Relaxed structures: F-43m SiC(110) on P-4m2 CdZnTe2(112) [zincblende (110)]

4 cells of SiC(110) on 1 of CdZnTe2(112), with [1-10] along [1-10]; the film is strained by +2.8% and +1.8% in the plane and −0.6% along its normal. The learned potential PET-MAD placed the film on the substrate, for up to three pairs of terminations. DFT then relaxed up to 6 Å on each side of the interface, with the rest of the substrate held and the rest of the film rigid, and the same atoms of each slab alone.

The strained slab of F-43m SiC(110) alone (48 C and 48 Si atoms), relaxed in r2SCAN+rVV10:
96
Lattice="6.2657 0 0 0 8.9427 0 0 0 30.24" pbc="T T F"
C 0.012 4.017 6.762
C 3.145 4.017 6.762
C 0.012 8.488 6.761
C 3.145 8.488 6.76
Si 1.578 3.182 6.967
Si 4.711 3.182 6.966
Si 1.579 7.654 6.965
Si 4.712 7.653 6.966
Si 0.012 0.735 8.18
Si 3.145 0.734 8.18
C 1.579 1.81 8.214
C 4.711 1.81 8.213
Si 0.012 5.206 8.181
Si 3.144 5.206 8.181
C 1.577 6.283 8.213
C 4.711 6.281 8.212
Si 1.579 2.985 9.779
Si 4.712 2.983 9.778
C 0.012 4.096 9.767
C 3.146 4.095 9.766
Si 1.58 7.457 9.778
Si 4.712 7.455 9.778
C 0.012 8.567 9.765
C 3.147 8.568 9.766
Si 0.012 0.734 11.294
Si 3.144 0.735 11.294
C 1.578 1.846 11.294
C 4.711 1.846 11.295
Si 0.013 5.207 11.294
Si 3.145 5.206 11.293
C 1.58 6.318 11.294
C 4.712 6.317 11.295
Si 1.577 2.977 12.828
Si 4.71 2.977 12.828
C 0.011 4.085 12.828
C 3.144 4.085 12.828
Si 1.577 7.448 12.828
Si 4.71 7.448 12.828
C 0.011 8.557 12.828
C 3.144 8.557 12.828
Si 0.011 0.741 14.356
Si 3.144 0.741 14.356
C 1.578 1.85 14.356
C 4.711 1.85 14.356
Si 0.011 5.212 14.356
Si 3.144 5.212 14.356
C 1.578 6.321 14.356
C 4.711 6.321 14.356
Si 1.577 2.977 15.884
Si 4.71 2.977 15.884
C 0.011 4.085 15.884
C 3.144 4.085 15.884
Si 1.577 7.448 15.884
Si 4.71 7.448 15.884
C 0.011 8.557 15.884
C 3.144 8.557 15.884
Si 0.011 0.741 17.412
Si 3.144 0.741 17.412
C 1.578 1.85 17.413
C 4.711 1.85 17.413
Si 0.011 5.212 17.412
Si 3.144 5.212 17.412
C 1.578 6.321 17.413
C 4.711 6.321 17.413
Si 1.577 2.973 18.938
Si 4.71 2.973 18.938
C 0.011 4.08 18.938
C 3.144 4.08 18.938
Si 1.577 7.445 18.938
Si 4.71 7.445 18.938
C 0.011 8.551 18.938
C 3.144 8.551 18.938
Si 0.011 0.744 20.443
Si 3.144 0.744 20.443
Si 0.011 5.215 20.443
Si 3.144 5.215 20.443
C 1.577 1.854 20.466
C 4.71 1.854 20.466
C 1.577 6.325 20.466
C 4.71 6.325 20.466
Si 1.577 2.975 22.04
Si 4.71 2.975 22.04
C 0.011 4.05 22.016
C 3.144 4.05 22.016
Si 1.577 7.446 22.04
Si 4.71 7.446 22.04
C 0.011 8.522 22.016
C 3.144 8.522 22.016
Si 0.01 0.965 23.244
Si 3.143 0.965 23.244
Si 0.01 5.437 23.244
Si 3.143 5.437 23.244
C 1.578 1.778 23.458
C 4.711 1.778 23.458
C 1.578 6.25 23.458
C 4.711 6.25 23.458
